Relaxed crystal structures

SnS (Cmcm), relaxed in optB86b-vdW:
{"group": "Cmcm", "cell": {"a": 4.079, "b": 11.474, "c": 4.091}, "sites": [["Sn", "4c", 0, 0.1245, 0.25], ["S", "4c", 0, 0.3511, 0.25]]}

SnTe (R3m), relaxed in optB86b-vdW:
{"group": "R3m", "cell": {"a": 4.493, "c": 11.041}, "sites": [["Sn", "3a", 0, 0, 0], ["Te", "3a", 0, 0, 0.4911]]}

SnS (P63mc), relaxed in optB86b-vdW:
{"group": "P6_3mc", "cell": {"a": 3.899, "c": 7.958}, "sites": [["Sn", "2a", 0, 0, 0], ["S", "2b", "1/3", "2/3", 0.187]]}

SnSe (Fm-3m), relaxed in optB86b-vdW:
{"group": "Fm-3m", "cell": {"a": 6.011}, "sites": [["Sn", "4a", 0, 0, 0], ["Se", "4b", 0.5, 0.5, 0.5]]}

SnO (P63cm), relaxed in optB86b-vdW:
{"group": "P6_3cm", "cell": {"a": 5.468, "c": 9.26}, "sites": [["Sn", "2a", 0, 0, 0.115], ["Sn", "4b", "1/3", "2/3", 0.3568], ["O", "6c", 0.3369, 0, 0.2349]]}

SnGeS2 (Pmc21), relaxed in optB86b-vdW:
{"group": "Pmc2_1", "cell": {"a": 3.83, "b": 5.76, "c": 8.065}, "sites": [["Sn", "2a", 0, 0.9224, 0.107], ["S", "2a", 0, 0.3798, 0.1833], ["Ge", "2b", 0.5, 0.4428, 0.3773], ["S", "2b", 0.5, 0.8611, 0.3399]]}

SnGeS2 (Pm), relaxed in optB86b-vdW:
{"group": "Pm", "cell": {"a": 5.825, "b": 3.908, "c": 4.118, "beta": 108.08}, "sites": [["Sn", "1a", 0, 0, 0], ["S", "1a", 0.48, 0, 0.2463], ["Ge", "1b", 0.5055, 0.5, 0.6467], ["S", "1b", 0.0788, 0.5, 0.5476]]}

SnGeS2 (R3m), relaxed in optB86b-vdW:
{"group": "R3m", "cell": {"a": 3.94, "c": 19.889}, "sites": [["Sn", "3a", 0, 0, 0], ["S", "3a", 0, 0, 0.7456], ["Ge", "3a", 0, 0, 0.5], ["S", "3a", 0, 0, 0.2335]]}

Sn2OS (Pmc21), relaxed in optB86b-vdW:
{"group": "Pmc2_1", "cell": {"a": 3.608, "b": 5.709, "c": 8.841}, "sites": [["Sn", "2a", 0, -0.0297, 0.108], ["O", "2a", 0, 0.3147, 0.2075], ["Sn", "2b", 0.5, 0.3776, 0.3483], ["S", "2b", 0.5, 0.8414, 0.3067]]}
